Relaxed point defects in CsK2Au3Sb2 (R-3m)

Each is one defect in a periodic cell, named by the atoms that it adds and removes. Nearby atoms may have rearranged, and its site needn't be the most stable one. Unless it was free, the lattice is the bulk crystal's, which may come from another functional.

Pt in place of one Au atom (Au17Cs6K12PtSb12, charge +3), relaxed in r2SCAN+rVV10:
48
Lattice="-3.1471 -9.085 7.2478 -9.4414 1.817 7.2478 -9.4414 -1.817 -7.2478" pbc="T T T"
Au -10.944 -6.293 -3.581
Au -9.427 -3.642 -3.624
Au -7.895 -0.968 -3.645
K -6.41 -3.738 -1.891
K -12.458 -3.601 -1.866
Sb -9.433 -1.821 -1.656
Sb -12.551 -7.127 -1.598
Sb -15.602 -1.958 -1.646
Cs -15.754 -5.516 0.056
Cs -9.422 -5.472 0.108
Sb -9.481 -9.22 1.573
Sb -12.808 -3.581 1.601
Sb -6.167 -3.497 1.652
K -9.504 -1.896 1.899
K -15.85 -1.835 1.883
K -2.991 -1.78 1.885
K -12.6 -7.266 1.975
Au -7.548 0.533 3.378
Au -4.633 0.723 3.536
Au -11.318 0.769 3.548
Au -17.259 -4.623 3.582
Au -14.271 -4.546 3.637
Au -12.703 -1.808 3.608
Pt -6.033 -1.811 3.625
Au -14.238 0.807 3.582
Au -14.176 -9.972 3.667
Au -9.442 -7.573 3.671
Au -15.793 -7.353 3.696
Au -11.347 -4.356 3.732
Au -4.628 -4.323 3.706
Au -7.556 -4.137 3.888
Sb -9.431 -5.426 5.124
K -18.927 -7.34 5.257
K -6.265 -7.272 5.35
K -9.483 -1.721 5.371
K -12.593 -7.288 5.468
Sb -15.749 -5.518 5.625
Sb -12.771 -0.07 5.659
Cs -15.715 -9.069 7.24
Cs -9.453 -9.057 7.199
Cs -12.591 -3.648 7.258
Sb -6.278 -7.259 8.905
Sb -9.401 -1.841 8.913
K -9.418 -5.447 9.009
K -15.804 -5.4 9.173
Sb -12.566 -7.263 9.375
Au -12.658 -5.068 10.75
Cs -12.62 -7.256 14.396

Pt in place of one Au atom (Au17Cs6K12PtSb12, charge +1), relaxed in r2SCAN+rVV10:
48
Lattice="-3.1471 -9.085 7.2478 -9.4414 1.817 7.2478 -9.4414 -1.817 -7.2478" pbc="T T T"
Au -9.421 -3.608 -3.672
Au -10.976 -0.917 -3.656
K -12.64 -3.635 -1.974
K -6.294 -3.612 -1.828
Sb -9.433 -1.839 -1.663
Sb -15.721 -1.717 -1.695
Sb -12.416 -7.322 -1.636
Cs -9.443 -5.416 0.011
Cs -12.573 -0.014 -0.003
Cs -0.02 -0.019 0.001
Sb -9.452 -9.137 1.633
Sb -12.637 -3.63 1.628
K -12.558 -7.257 1.892
K -15.732 -1.83 1.891
K -9.46 -1.794 1.876
K -3.142 -1.784 1.862
Sb -6.293 -3.536 2.222
Pt -6.319 -1.307 3.38
Au -4.413 -4.788 3.477
Au -8.184 -4.742 3.508
Au -11.03 -9.99 3.621
Au -7.875 -9.979 3.628
Au -17.252 -9.88 3.607
Au -15.751 -7.238 3.638
Au -14.192 -4.563 3.587
Au -20.352 -4.512 3.624
Au -17.294 -4.517 3.607
Au -11.108 -4.533 3.62
Au -12.603 -1.81 3.594
Au -9.472 -7.401 3.678
K -6.284 -7.246 5.332
K -9.389 -1.82 5.273
K -12.688 -7.31 5.357
K -18.788 -7.223 5.374
Sb -9.61 -5.551 5.609
Sb -15.738 -5.402 5.597
Sb -12.605 -0.013 5.579
Cs -6.298 -3.638 7.096
Cs -9.434 -9.054 7.246
Cs -12.571 -3.613 7.204
Sb -12.648 -7.255 8.895
Sb -6.224 -7.198 8.892
Sb -9.404 -1.802 8.866
K -15.78 -5.444 9.123
K -9.418 -5.419 9.124
Au -14.228 -8.182 10.83
Au -11.011 -8.035 10.855
Au -12.486 -5.53 10.923

Pt in place of one Au atom (Au17Cs6K12PtSb12, charge +2, atomic moments summing to 0.6 μB), relaxed in r2SCAN+rVV10:
48
Lattice="-3.1471 -9.085 7.2478 -9.4414 1.817 7.2478 -9.4414 -1.817 -7.2478" pbc="T T T"
Au -7.901 -0.951 -3.651
Au -10.949 -6.31 -3.566
Au -9.429 -3.642 -3.612
K -6.372 -3.712 -1.882
K -12.466 -3.603 -1.868
Sb -9.425 -1.817 -1.65
Sb -12.553 -7.142 -1.587
Sb -15.595 -1.956 -1.628
Cs -9.424 -5.464 0.14
Sb -9.487 -9.201 1.578
Sb -12.799 -3.588 1.597
Sb -6.195 -3.532 1.669
K -9.505 -1.893 1.913
K -15.845 -1.824 1.892
K -3.037 -1.794 1.893
K -12.601 -7.269 1.976
Au -7.569 0.53 3.382
Au -17.276 -4.609 3.601
Au -14.272 -4.555 3.616
Au -12.675 -1.802 3.603
Au -4.646 0.728 3.554
Au -14.215 0.827 3.572
Au -11.223 0.815 3.592
Au -14.172 -9.972 3.67
Au -9.445 -7.525 3.667
Au -15.778 -7.339 3.684
Au -11.331 -4.368 3.748
Pt -6.109 -1.839 3.659
Au -4.675 -4.334 3.754
Au -7.624 -4.211 3.88
Sb -9.471 -5.442 5.246
K -18.92 -7.342 5.264
K -6.287 -7.262 5.362
K -9.462 -1.742 5.378
K -12.591 -7.286 5.482
Sb -15.746 -5.506 5.624
Sb -12.724 -0.048 5.632
Cs -9.438 -9.082 7.207
Cs -15.714 -9.065 7.272
Cs -6.323 -3.694 7.296
Cs -12.599 -3.628 7.26
Sb -6.283 -7.268 8.913
Sb -9.42 -1.838 8.923
K -9.417 -5.446 9.008
K -15.796 -5.412 9.177
Sb -12.538 -7.246 9.288
Au -12.661 -5.096 10.757
Cs -12.62 -7.265 14.389

Pt in place of one Au atom (Au47Cs16K32PtSb32, charge -1), relaxed in r2SCAN+rVV10:
128
Lattice="12.5886 -7.268 -7.2478 0 14.536 -7.2478 12.5886 7.268 7.2478" pbc="T T T"
Au 11.012 2.722 -10.867
Au 12.586 5.449 -10.873
Au 11.012 8.175 -10.874
Au 14.163 8.177 -10.873
K 12.58 0.014 -9.139
K 9.436 5.453 -9.144
K 15.735 5.462 -9.111
K 6.297 10.897 -9.144
K 12.597 10.909 -9.135
K 18.873 10.91 -9.136
Sb 12.585 -3.621 -8.914
Sb 9.432 1.826 -8.916
Sb 15.733 1.827 -8.917
Sb 6.287 7.255 -8.92
Sb 12.587 7.28 -8.92
Sb 18.881 7.281 -8.92
Sb 3.146 12.725 -8.912
Sb 9.445 12.731 -8.916
Sb 15.736 12.734 -8.916
Sb 22.024 12.731 -8.917
Cs 15.735 -1.802 -7.239
Cs 12.607 3.649 -7.23
Cs 18.861 3.65 -7.23
Cs 15.735 9.048 -7.178
Cs 9.452 9.074 -7.246
Cs 22.016 9.075 -7.246
Cs 25.17 14.533 -7.248
Sb 12.593 0.004 -5.577
Sb 9.448 5.439 -5.581
Sb 15.733 5.48 -5.581
Sb 6.296 10.885 -5.581
Sb 12.593 10.87 -5.587
Sb 18.874 10.871 -5.589
K 12.583 -3.635 -5.352
K 9.446 1.812 -5.353
K 15.735 1.872 -5.352
K 6.3 7.251 -5.358
K 9.458 12.699 -5.357
K 15.733 12.672 -5.352
K 22.01 12.698 -5.358
K 12.654 7.251 -5.337
K 18.814 7.25 -5.337
K 3.146 12.707 -5.344
Au 14.196 9.904 -3.667
Au 17.272 9.907 -3.667
Au 9.44 -3.636 -3.625
Au 15.735 -3.633 -3.622
Au 7.868 -0.91 -3.623
Au 11.018 -0.905 -3.628
Au 14.164 -0.898 -3.623
Au 17.307 -0.897 -3.624
Au 6.295 1.815 -3.624
Au 12.6 1.842 -3.62
Au 18.869 1.845 -3.618
Au 1.573 4.541 -3.623
Au 4.721 4.541 -3.623
Au 7.869 4.543 -3.629
Au 11.023 4.547 -3.619
Au 20.445 4.549 -3.62
Au 14.191 4.617 -3.587
Au 17.273 4.63 -3.58
Au 3.146 7.266 -3.624
Au 9.451 7.267 -3.624
Pt 15.737 7.266 -3.624
Au 22.019 7.266 -3.625
Au 1.573 9.993 -3.627
Au 4.72 9.992 -3.624
Au 7.869 9.99 -3.62
Au 11.025 9.983 -3.627
Au 20.444 9.983 -3.63
Au 6.295 12.717 -3.625
Au 12.601 12.688 -3.63
Au 18.868 12.687 -3.631
Au 4.719 15.445 -3.626
Au 7.869 15.443 -3.625
Au 11.019 15.437 -3.62
Au 14.163 15.428 -3.625
Au 17.304 15.426 -3.626
Au 20.449 15.435 -3.62
Au 15.735 18.165 -3.625
K 3.147 1.826 -1.905
K 9.457 1.832 -1.891
K 22.013 1.833 -1.892
K 15.736 1.858 -1.899
K 6.3 7.282 -1.891
K 12.655 7.28 -1.913
K 18.815 7.282 -1.912
K 9.446 12.72 -1.896
K 15.735 12.659 -1.897
K 12.583 18.165 -1.897
Sb 6.298 3.647 -1.667
Sb 12.591 3.656 -1.659
Sb 18.876 3.662 -1.661
Sb 9.448 9.095 -1.666
Sb 15.734 9.05 -1.666
Sb 12.592 14.524 -1.671
Cs 15.733 5.482 -0.072
Cs 6.299 -0.002 0
Cs 12.591 -0.003 -0.001
Cs 18.877 -0.002 -0.001
Cs 9.452 5.456 -0.003
Cs 22.017 5.457 -0.003
Cs 12.608 10.88 -0.019
Cs 18.862 10.882 -0.019
Cs 15.734 16.332 -0.011
Sb 3.146 1.808 1.663
Sb 9.446 1.801 1.668
Sb 15.734 1.798 1.668
Sb 22.021 1.801 1.668
Sb 6.289 7.276 1.671
Sb 12.587 7.252 1.671
Sb 18.881 7.252 1.671
Sb 9.434 12.704 1.666
Sb 15.735 12.705 1.669
Sb 12.583 18.154 1.665
K 6.298 3.636 1.896
K 12.598 3.622 1.887
K 18.87 3.622 1.887
K 9.436 9.079 1.895
K 15.734 9.069 1.862
K 12.581 14.519 1.89
Au 9.441 3.632 3.623
Au 7.862 6.363 3.619
Au 11.012 6.358 3.625
Au 14.162 6.357 3.625
Au 17.307 6.356 3.625
Au 12.587 9.084 3.624
Au 11.013 11.811 3.619

Pt in place of one Au atom (Au47Cs16K32PtSb32, atomic moments summing to 0.6 μB), relaxed in r2SCAN+rVV10:
128
Lattice="12.5886 -7.268 -7.2478 0 14.536 -7.2478 12.5886 7.268 7.2478" pbc="T T T"
Au 11.02 2.724 -10.871
Au 12.588 5.45 -10.872
Au 7.866 8.173 -10.865
Au 11.015 8.174 -10.873
Au 14.162 8.176 -10.874
K 12.591 0.008 -9.146
K 9.447 5.46 -9.134
K 15.73 5.453 -9.136
K 6.296 10.908 -9.139
K 12.59 10.914 -9.145
K 18.871 10.915 -9.127
Sb 12.594 -3.623 -8.912
Sb 9.444 1.827 -8.916
Sb 15.736 1.827 -8.915
Sb 6.294 7.271 -8.907
Sb 12.587 7.28 -8.917
Sb 18.877 7.277 -8.917
Sb 3.147 12.726 -8.915
Sb 9.447 12.735 -8.919
Sb 15.731 12.74 -8.92
Sb 22.026 12.727 -8.915
Cs 15.707 9.076 -7.283
Cs 15.74 -1.804 -7.242
Cs 12.606 3.654 -7.238
Cs 9.448 9.082 -7.245
Cs -0.001 14.533 -7.246
Cs 18.88 14.532 -7.245
Sb 12.59 -0.003 -5.588
Sb 9.439 5.44 -5.58
Sb 15.784 5.51 -5.572
Sb 6.29 10.892 -5.584
Sb 12.571 10.892 -5.59
Sb 18.837 10.871 -5.534
K 12.587 -3.639 -5.356
K 9.436 1.807 -5.363
K 18.921 7.223 -5.368
K 6.292 7.259 -5.35
K 3.145 12.711 -5.355
K 9.438 12.712 -5.36
K 15.718 12.696 -5.361
K 15.742 1.862 -5.344
K 12.628 7.267 -5.335
K 22.018 12.699 -5.348
Au 17.147 9.697 -3.87
Au 9.441 -3.634 -3.624
Au 15.736 -3.628 -3.625
Au 4.721 -0.908 -3.621
Au 7.868 -0.906 -3.622
Au 11.017 -0.905 -3.631
Au 14.165 -0.895 -3.632
Au 17.309 -0.9 -3.625
Au 6.295 1.818 -3.624
Au 12.594 1.838 -3.649
Au 18.886 1.825 -3.62
Au 1.576 4.541 -3.623
Au 4.72 4.543 -3.624
Au 7.863 4.544 -3.625
Au 11.012 4.533 -3.631
Au 20.464 4.54 -3.623
Au 17.324 4.572 -3.605
Au 3.147 7.268 -3.624
Au 9.437 7.269 -3.624
Pt 15.734 7.266 -3.623
Au 22.034 7.267 -3.625
Au 1.575 9.993 -3.624
Au 4.718 9.995 -3.625
Au 7.862 9.997 -3.626
Au 11.007 9.995 -3.625
Au 14.145 9.962 -3.643
Au 20.46 10.002 -3.619
Au 6.293 12.72 -3.627
Au 12.584 12.71 -3.628
Au 18.88 12.701 -3.601
Au 4.72 15.445 -3.627
Au 7.867 15.446 -3.625
Au 11.017 15.443 -3.623
Au 14.162 15.435 -3.622
Au 17.307 15.43 -3.615
Au 15.736 18.164 -3.622
Au 14.318 4.832 -3.384
K 3.15 1.825 -1.893
K 9.454 1.837 -1.901
K 15.753 1.839 -1.886
K 22.033 1.824 -1.888
K 6.292 7.277 -1.89
K 12.548 7.31 -1.882
K 18.843 7.269 -1.914
K 9.441 12.727 -1.896
K 15.73 12.672 -1.904
K 12.588 18.17 -1.896
Sb 6.294 3.646 -1.666
Sb 18.9 3.644 -1.658
Sb 12.631 3.664 -1.711
Sb 15.685 9.024 -1.677
Sb 9.428 9.101 -1.667
Sb 12.587 14.538 -1.668
Cs 6.296 0.002 -0.002
Cs 12.592 0.004 -0.002
Cs 9.438 5.455 -0.002
Cs 15.764 5.458 0.034
Cs 22.024 5.454 -0.004
Cs 6.298 10.894 -0.003
Cs 12.585 10.909 0.002
Cs 18.866 10.882 -0.013
Cs 9.444 16.348 0.003
Cs 15.732 16.339 -0.007
Sb 3.147 1.81 1.667
Sb 9.446 1.809 1.668
Sb 15.741 1.795 1.673
Sb 22.025 1.8 1.671
Sb 6.296 7.265 1.669
Sb 12.594 7.257 1.669
Sb 18.884 7.255 1.669
Sb 9.454 12.702 1.666
Sb 15.736 12.709 1.667
Sb 12.59 18.158 1.666
K 6.295 3.632 1.896
K 12.601 3.62 1.88
K 18.882 3.622 1.897
K 9.441 9.076 1.896
K 15.741 9.082 1.888
K 12.592 14.526 1.889
Au 9.441 3.634 3.625
Au 7.866 6.36 3.624
Au 11.016 6.357 3.625
Au 14.163 6.358 3.627
Au 12.59 9.083 3.627
Au 11.021 11.807 3.625

One interstitial H atom (Au18Cs6HK12Sb12, charge +1), loosely relaxed in r2SCAN+rVV10:
49
Lattice="-3.1471 -9.085 7.2478 -9.4414 1.817 7.2478 -9.4414 -1.817 -7.2478" pbc="T T T"
Au -9.466 -3.11 -4.184
Au -4.747 -0.935 -3.609
K -6.329 -3.669 -1.922
K -12.584 -3.628 -1.908
Sb -12.624 -7.259 -1.674
Sb -15.736 -1.849 -1.678
Sb -9.459 -1.77 -1.57
H -9.451 -0.359 -0.521
Cs -9.454 -5.491 -0.006
Cs -12.606 -0.007 0.042
Cs -6.302 -0.014 0.045
Sb -9.481 -9.096 1.697
Sb -12.579 -3.681 1.664
Sb -6.361 -3.678 1.657
Sb -18.859 -3.578 1.811
K -15.659 -1.832 1.84
K -12.602 -7.294 1.866
K -3.234 -1.868 1.855
K -9.461 -1.843 1.962
Au -17.213 -4.654 3.567
Au -11.008 -4.551 3.64
Au -7.912 -4.606 3.614
Au -1.6 -4.562 3.635
Au -14.159 -4.55 3.624
Au -4.768 -4.549 3.618
Au -12.591 -1.871 3.643
Au -6.319 -1.87 3.631
Au -11.047 0.881 3.61
Au -7.857 0.874 3.598
Au -4.745 0.88 3.608
Au -14.175 -9.933 3.674
Au -11.004 -9.948 3.706
Au -15.693 -7.322 3.669
Au -9.494 -7.288 3.679
K -18.879 -7.281 5.376
K -6.329 -7.287 5.362
K -12.576 -7.165 5.363
K -9.444 -1.83 5.42
Sb -15.697 -5.485 5.61
Sb -9.455 -5.452 5.627
Sb -12.609 -0.031 5.575
Cs -6.283 -3.646 7.235
Cs -12.602 -3.627 7.29
Sb -12.605 -7.281 8.931
Sb -6.289 -7.304 8.928
K -15.749 -5.487 9.15
K -9.458 -5.473 9.167
Au -12.604 -5.434 10.846
Cs -12.593 -7.233 14.264

One interstitial H atom (Au48Cs16HK32Sb32, charge -1), relaxed in r2SCAN+rVV10:
129
Lattice="12.5886 -7.268 -7.2478 0 14.536 -7.2478 12.5886 7.268 7.2478" pbc="T T T"
Cs 12.597 7.273 -14.473
Au 9.434 10.895 -10.854
Au 15.714 10.878 -10.874
Au 12.57 5.428 -10.826
Au 14.085 8.118 -10.791
Au 10.99 8.154 -10.821
K 9.411 5.435 -9.154
K 18.875 10.903 -9.179
K 12.627 0.001 -9.121
K 15.706 5.477 -9.142
K 6.287 10.925 -9.137
K 12.581 10.856 -9.13
Sb 12.601 -3.617 -8.919
Sb 9.455 1.809 -8.919
Sb 15.768 1.828 -8.923
Sb 6.274 7.273 -8.926
Sb 18.873 7.28 -8.919
Sb 3.14 12.726 -8.922
Sb 9.419 12.727 -8.898
Sb 15.73 12.71 -8.909
Sb 22.032 12.737 -8.911
Sb 12.464 7.199 -8.809
Cs 15.716 9.063 -7.29
Cs 18.884 14.524 -7.253
Cs 9.45 -1.817 -7.234
Cs 6.325 3.638 -7.206
Cs 12.604 3.609 -7.249
Cs 3.156 9.083 -7.236
Cs 9.438 9.09 -7.247
Sb 9.575 5.504 -5.688
Sb 12.577 -0.04 -5.574
Sb 15.749 5.42 -5.577
Sb 6.31 10.909 -5.6
Sb 12.601 10.901 -5.572
Sb 18.884 10.871 -5.589
K 9.441 1.839 -5.351
K 15.728 1.765 -5.379
K 6.344 7.235 -5.366
K 18.881 7.244 -5.364
K 9.435 12.718 -5.359
K 15.744 12.698 -5.36
K 12.594 -3.663 -5.341
K 12.631 7.264 -5.342
K 3.147 12.721 -5.348
K 22.039 12.706 -5.349
Au 11.045 4.547 -3.672
Au 7.951 4.588 -3.706
Au 9.474 7.277 -3.674
Au 4.723 -0.908 -3.625
Au 7.86 -0.902 -3.611
Au 10.998 -0.929 -3.62
Au 14.152 -0.931 -3.615
Au 17.3 -0.923 -3.621
Au 6.312 1.828 -3.613
Au 12.581 1.8 -3.624
Au 18.885 1.813 -3.628
Au 1.593 4.545 -3.628
Au 4.751 4.546 -3.62
Au 14.172 4.528 -3.617
Au 17.316 4.527 -3.622
Au 20.457 4.538 -3.622
Au 3.173 7.268 -3.633
Au 15.75 7.256 -3.62
Au 22.04 7.255 -3.626
Au 1.592 9.993 -3.626
Au 4.748 9.998 -3.631
Au 7.877 9.995 -3.643
Au 11.022 9.999 -3.622
Au 14.175 9.991 -3.616
Au 17.315 9.983 -3.624
Au 20.46 9.975 -3.627
Au 23.611 9.98 -3.632
Au 6.293 12.729 -3.637
Au 12.593 12.724 -3.616
Au 18.877 12.707 -3.634
Au 4.702 15.437 -3.639
Au 7.865 15.441 -3.624
Au 11.024 15.448 -3.621
Au 14.164 15.443 -3.624
Au 17.301 15.443 -3.635
Au 20.445 15.441 -3.63
K 9.434 1.834 -1.899
K 15.729 1.816 -1.908
K 22.037 1.829 -1.888
K 6.307 7.261 -1.91
K 12.585 7.27 -1.901
K 18.893 7.273 -1.887
K 9.441 12.726 -1.897
K 15.74 12.718 -1.891
K 12.582 18.185 -1.89
K 3.19 1.85 -1.83
Sb 12.576 3.64 -1.675
Sb 18.888 3.636 -1.659
Sb 6.378 3.689 -1.709
Sb 9.442 9.081 -1.682
Sb 15.749 9.086 -1.659
Sb 12.596 14.552 -1.657
Cs 12.587 -0.009 -0.013
Cs 6.216 0.135 -0.002
H 4.714 2.729 -0.004
Cs 3.229 5.309 0
Cs 9.433 5.445 -0.025
Cs 15.733 5.449 0.002
Cs 6.29 10.895 -0.017
Cs 12.598 10.897 0.006
Cs 9.443 16.353 -0.005
Sb 3.064 1.759 1.709
Sb 9.449 1.805 1.674
Sb 15.728 1.802 1.654
Sb 22.043 1.797 1.681
Sb 6.286 7.249 1.67
Sb 12.584 7.26 1.66
Sb 18.887 7.262 1.668
Sb 9.442 12.694 1.663
Sb 15.759 12.703 1.662
Sb 12.599 18.165 1.672
K 6.258 3.6 1.833
K 12.587 3.629 1.889
K 18.888 3.62 1.897
K 9.438 9.067 1.884
K 15.747 9.078 1.931
K 12.601 14.524 1.904
Au 9.441 3.639 3.624
Au 15.728 3.629 3.619
Au 7.867 6.358 3.621
Au 11.015 6.363 3.624
Au 14.157 6.364 3.623
Au 12.591 9.087 3.624
Au 11.016 11.808 3.628

One interstitial H atom (Au48Cs16HK32Sb32, atomic moments summing to 0.5 μB), loosely relaxed in r2SCAN+rVV10:
129
Lattice="12.5886 -7.268 -7.2478 0 14.536 -7.2478 12.5886 7.268 7.2478" pbc="T T T"
Cs 12.579 7.259 -14.484
Au 12.586 5.445 -10.864
Au 11.012 8.171 -10.86
Au 17.299 8.162 -10.871
Au 15.724 10.896 -10.868
Au 14.132 8.155 -10.838
K 9.428 5.454 -9.157
K 12.597 0.007 -9.145
K 15.725 5.463 -9.146
K 6.294 10.921 -9.144
K 12.587 10.9 -9.147
K 18.873 10.908 -9.139
Sb 12.592 -3.624 -8.922
Sb 9.453 1.82 -8.93
Sb 15.75 1.824 -8.916
Sb 12.555 7.249 -8.88
Sb 6.296 7.285 -8.932
Sb 18.887 7.279 -8.914
Sb 3.148 12.723 -8.919
Sb 9.443 12.737 -8.915
Sb 15.738 12.728 -8.913
Sb 22.026 12.725 -8.917
Cs 12.604 3.621 -7.27
Cs 9.441 9.095 -7.267
Cs 15.725 9.076 -7.28
Cs 3.148 9.083 -7.249
Sb 12.587 -0.02 -5.587
Sb 15.742 5.431 -5.586
Sb 9.494 5.462 -5.616
Sb 6.291 10.896 -5.588
Sb 12.582 10.899 -5.587
Sb 18.876 10.883 -5.588
K 12.59 -3.653 -5.356
K 9.472 1.796 -5.404
K 15.738 1.793 -5.368
K 6.306 7.284 -5.408
K 12.621 7.267 -5.353
K 18.886 7.25 -5.365
K 3.147 12.705 -5.355
K 9.437 12.706 -5.367
K 15.736 12.705 -5.364
K 22.034 12.705 -5.36
Au 7.604 4.396 -4.077
Au 11.037 4.551 -3.654
Au 9.462 7.274 -3.662
Au 9.445 -3.63 -3.625
Au 4.732 -0.866 -3.594
Au 7.871 -0.9 -3.625
Au 11.018 -0.909 -3.624
Au 14.162 -0.916 -3.626
Au 17.309 -0.912 -3.625
Au 6.28 1.828 -3.597
Au 12.587 1.812 -3.632
Au 18.882 1.812 -3.629
Au 1.622 4.531 -3.596
Au 4.723 4.52 -3.591
Au 14.169 4.536 -3.629
Au 17.312 4.536 -3.623
Au 20.459 4.539 -3.629
Au 3.159 7.265 -3.625
Au 15.736 7.261 -3.628
Au 22.038 7.26 -3.638
Au 1.583 9.991 -3.626
Au 4.726 9.994 -3.626
Au 7.865 9.99 -3.632
Au 11.012 9.995 -3.63
Au 14.157 9.995 -3.628
Au 17.301 9.987 -3.634
Au 20.461 9.986 -3.638
Au 23.614 9.989 -3.636
Au 6.291 12.72 -3.626
Au 12.583 12.72 -3.623
Au 18.881 12.722 -3.641
Au 7.868 15.443 -3.626
Au 11.012 15.442 -3.628
Au 14.161 15.444 -3.629
Au 17.306 15.45 -3.637
Au 20.46 15.451 -3.635
K 3.104 1.8 -1.853
K 9.413 1.845 -1.93
K 15.731 1.825 -1.904
K 22.029 1.823 -1.901
K 6.293 7.244 -1.931
K 12.584 7.274 -1.898
K 18.884 7.274 -1.9
K 9.437 12.722 -1.903
K 15.732 12.73 -1.899
K 12.583 18.179 -1.901
Sb 12.585 3.645 -1.676
Sb 18.892 3.639 -1.667
Sb 9.44 9.077 -1.679
Sb 15.731 9.091 -1.671
Sb 12.591 14.549 -1.666
Sb 6.252 3.612 -1.6
H 5.037 2.902 -0.367
Cs 18.866 10.89 -0.113
Cs 6.262 0.026 0.014
Cs 12.581 -0.001 -0.02
Cs 18.884 -0.001 -0.008
Cs 3.156 5.405 0.011
Cs 9.44 5.446 -0.012
Cs 22.031 5.447 -0.001
Cs 15.737 5.451 -0.003
Cs 6.294 10.89 -0.023
Cs 12.591 10.897 -0.003
Cs 9.445 16.349 -0.009
Sb 3.11 1.786 1.692
Sb 9.436 1.801 1.656
Sb 15.726 1.808 1.654
Sb 22.043 1.81 1.663
Sb 6.288 7.25 1.657
Sb 12.581 7.249 1.662
Sb 18.882 7.287 1.676
Sb 9.44 12.696 1.655
Sb 15.766 12.696 1.675
Sb 12.6 18.163 1.661
K 6.279 3.61 1.925
K 12.587 3.616 1.884
K 18.886 3.631 1.892
K 9.44 9.069 1.883
K 15.734 9.07 1.902
K 12.605 14.514 1.893
Au 9.438 3.629 3.617
Au 15.739 3.639 3.611
Au 7.863 6.355 3.619
Au 11.009 6.354 3.62
Au 14.159 6.354 3.621
Au 12.587 9.082 3.619
Au 11.026 11.807 3.609

One interstitial Na atom (Au18Cs6K12NaSb12, charge +1), relaxed in r2SCAN+rVV10:
49
Lattice="-3.1471 -9.085 7.2478 -9.4414 1.817 7.2478 -9.4414 -1.817 -7.2478" pbc="T T T"
Au -9.403 -3.578 -3.634
K -12.538 -3.561 -1.905
K -6.287 -3.557 -1.834
Sb -12.516 -7.279 -1.702
Sb -9.437 -1.782 -1.665
Sb -15.739 -1.708 -1.696
Cs -9.493 -5.413 0.068
Cs -12.611 -0.018 0.084
Sb -9.434 -9.084 1.657
Sb -12.724 -3.668 1.665
Sb -6.295 -3.597 1.722
K -12.527 -7.284 1.862
K -9.495 -1.816 1.867
K -15.75 -1.729 1.874
K -3.096 -1.75 1.862
Na -15.737 -5.416 2.134
Au -8.054 -4.579 3.439
Au -4.529 -4.599 3.43
Au -6.284 -1.569 3.424
Au -11.006 -9.955 3.63
Au -7.869 -9.975 3.628
Au -17.313 -9.911 3.595
Au -14.12 -9.943 3.609
Au -9.446 -7.285 3.621
Au -20.412 -4.529 3.594
Au -11.062 -4.549 3.594
Au -12.649 -1.792 3.618
Au -11.045 0.885 3.589
Au -15.715 -7.493 3.994
Au -17.521 -4.351 3.991
Au -13.94 -4.384 4
K -9.479 -1.759 5.35
K -12.579 -7.262 5.385
K -6.28 -7.293 5.353
K -18.878 -7.234 5.388
Sb -15.735 -5.411 5.649
Sb -9.489 -5.447 5.554
Sb -12.586 0.017 5.584
Cs -6.272 -3.593 6.311
Cs -3.139 -9.054 7.227
Cs -9.43 -9.04 7.22
Cs -12.54 -3.592 7.32
Sb -12.645 -7.274 8.879
Sb -6.274 -7.12 8.92
Sb -9.334 -1.823 8.913
K -9.509 -5.47 9.115
K -15.752 -5.438 9.159
Au -11.059 -8.134 10.841
Au -12.589 -5.469 10.838

One interstitial Na atom (Au18Cs6K12NaSb12, charge -1), relaxed in r2SCAN+rVV10:
49
Lattice="-3.1471 -9.085 7.2478 -9.4414 1.817 7.2478 -9.4414 -1.817 -7.2478" pbc="T T T"
Au -9.368 -3.561 -3.665
Au -4.743 -0.91 -3.611
K -12.555 -3.566 -1.994
K -6.305 -3.566 -1.779
Sb -12.544 -7.267 -1.737
Sb -9.426 -1.757 -1.711
Sb -15.753 -1.722 -1.697
Cs -9.493 -5.399 -0.029
Cs -12.586 -0.045 -0.001
Sb -12.567 -3.598 1.444
Sb -9.386 -9.063 1.604
K -12.45 -7.296 1.817
Sb -6.393 -3.613 1.757
K -9.525 -1.834 1.776
K -3.144 -1.759 1.84
K -15.658 -1.711 1.887
Na -15.062 -5.137 2.471
Au -8.231 -4.596 3.405
Au -6.304 -1.59 3.45
Au -4.648 -4.561 3.511
Au -11.181 0.697 3.45
Au -14.109 -9.936 3.557
Au -10.957 -9.934 3.609
Au -9.472 -7.298 3.627
Au -20.392 -4.525 3.58
Au -11.139 -4.508 3.566
Au -12.6 -1.851 3.57
Au -17.434 -4.394 3.844
Au -15.832 -7.482 3.869
Au -13.703 -4.128 4.672
K -6.305 -7.312 5.301
K -9.577 -1.824 5.263
K -18.955 -7.268 5.373
K -12.653 -7.221 5.386
Sb -15.852 -5.53 5.647
Sb -9.594 -5.487 5.591
Sb -12.641 -0.017 5.614
Cs -6.38 -3.635 6.504
Cs -9.471 -9.04 7.214
Cs -12.49 -3.546 7.593
Sb -12.682 -7.304 8.895
Sb -6.267 -7.176 8.858
Sb -9.323 -1.778 8.883
K -15.779 -5.445 9.121
K -9.411 -5.433 9.128
Au -11.073 -8.153 10.828
Au -7.875 -8.116 10.824
Au -12.587 -5.482 10.823
Cs -12.594 -7.267 14.444
